Relaxed crystal structures

Pt8PTe7 (R3m), relaxed in r2SCAN:
{"group": "R3m", "cell": {"a": 7.865, "c": 20.95}, "sites": [["P", "3a", 0, 0, 0.082], ["Te", "9b", 0.4994, 0.5006, 0.1212], ["Te", "3a", 0, 0, 0.9201], ["Te", "9b", 0.5003, 0.4997, 0.9279], ["Pt", "3a", "1/3", "2/3", 0.0586], ["Pt", "9b", 0.8369, 0.1631, 0.0618], ["Pt", "3a", "2/3", "1/3", 0.9892], ["Pt", "9b", 0.1646, 0.8354, 0.9865]]}

Pt8PSe7 (R3m), relaxed in r2SCAN:
{"group": "R3m", "cell": {"a": 7.457, "c": 20.231}, "sites": [["P", "3a", 0, 0, 0.076], ["Se", "9b", 0.4992, 0.5008, 0.1272], ["Se", "3a", 0, 0, 0.9202], ["Se", "9b", 0.4973, 0.5027, 0.9282], ["Pt", "3a", "1/3", "2/3", 0.0665], ["Pt", "9b", 0.8285, 0.1715, 0.0668], ["Pt", "3a", "2/3", "1/3", 0.9812], ["Pt", "9b", 0.1657, 0.8343, 0.9867]]}

Pt8AsTe7 (R3m), relaxed in r2SCAN:
{"group": "R3m", "cell": {"a": 7.901, "c": 20.656}, "sites": [["As", "3a", 0, 0, 0.1025], ["Te", "9b", 0.5002, 0.4998, 0.1204], ["Te", "3a", 0, 0, 0.9243], ["Te", "9b", 0.499, 0.501, 0.9262], ["Pt", "3a", "1/3", "2/3", 0.0594], ["Pt", "9b", 0.8349, 0.1651, 0.0605], ["Pt", "3a", "2/3", "1/3", 0.9858], ["Pt", "9b", 0.1657, 0.8343, 0.987]]}

Pt14PTe13 (R3), relaxed in r2SCAN:
{"group": "R3", "cell": {"a": 10.455, "c": 20.827}, "sites": [["P", "3a", 0, 0, 0.0866], ["Te", "9b", 0.284, 0.8574, 0.1203], ["Te", "9b", 0.7163, 0.1438, 0.12], ["Te", "3a", 0, 0, 0.9234], ["Te", "9b", 0.2889, 0.8577, 0.9279], ["Te", "9b", 0.7144, 0.1429, 0.9275], ["Pt", "3a", "1/3", "2/3", 0.0602], ["Pt", "9b", 0.185, 0.2303, 0.0618], ["Pt", "9b", 0.618, 0.5237, 0.0596], ["Pt", "3a", "2/3", "1/3", 0.988], ["Pt", "9b", 0.8093, 0.7631, 0.9867], ["Pt", "9b", 0.3784, 0.4738, 0.9884]]}

Pt8PTe7 (P-4m2), relaxed in r2SCAN:
{"group": "P-4m2", "cell": {"a": 7.843, "c": 6.672}, "sites": [["P", "1a", 0, 0, 0], ["Te", "1b", 0.5, 0.5, 0], ["Te", "1c", 0.5, 0.5, 0.5], ["Te", "1d", 0, 0, 0.5], ["Te", "2g", 0, 0.5, 0.0093], ["Te", "2g", 0, 0.5, 0.5155], ["Pt", "4j", 0.2355, 0, 0.2265], ["Pt", "4k", 0.2492, 0.5, 0.256]]}

Pt8PTe7 (Cm), relaxed in r2SCAN:
{"group": "Cm", "cell": {"a": 13.658, "b": 7.852, "c": 7.33, "beta": 107.92}, "sites": [["P", "2a", 0.0412, 0, 0.2472], ["Te", "2a", 0.5602, 0, 0.3597], ["Te", "4b", 0.3087, 0.2516, 0.3578], ["Te", "2a", 0.9588, 0, 0.7598], ["Te", "2a", 0.4624, 0, 0.7774], ["Te", "4b", 0.2129, 0.2486, 0.7797], ["Pt", "2a", 0.6944, 0, 0.1708], ["Pt", "2a", 0.1924, 0, 0.1814], ["Pt", "4b", 0.9486, 0.244, 0.1822], ["Pt", "2a", 0.3275, 0, 0.9647], ["Pt", "2a", 0.8271, 0, 0.9558], ["Pt", "4b", 0.0743, 0.247, 0.9556]]}
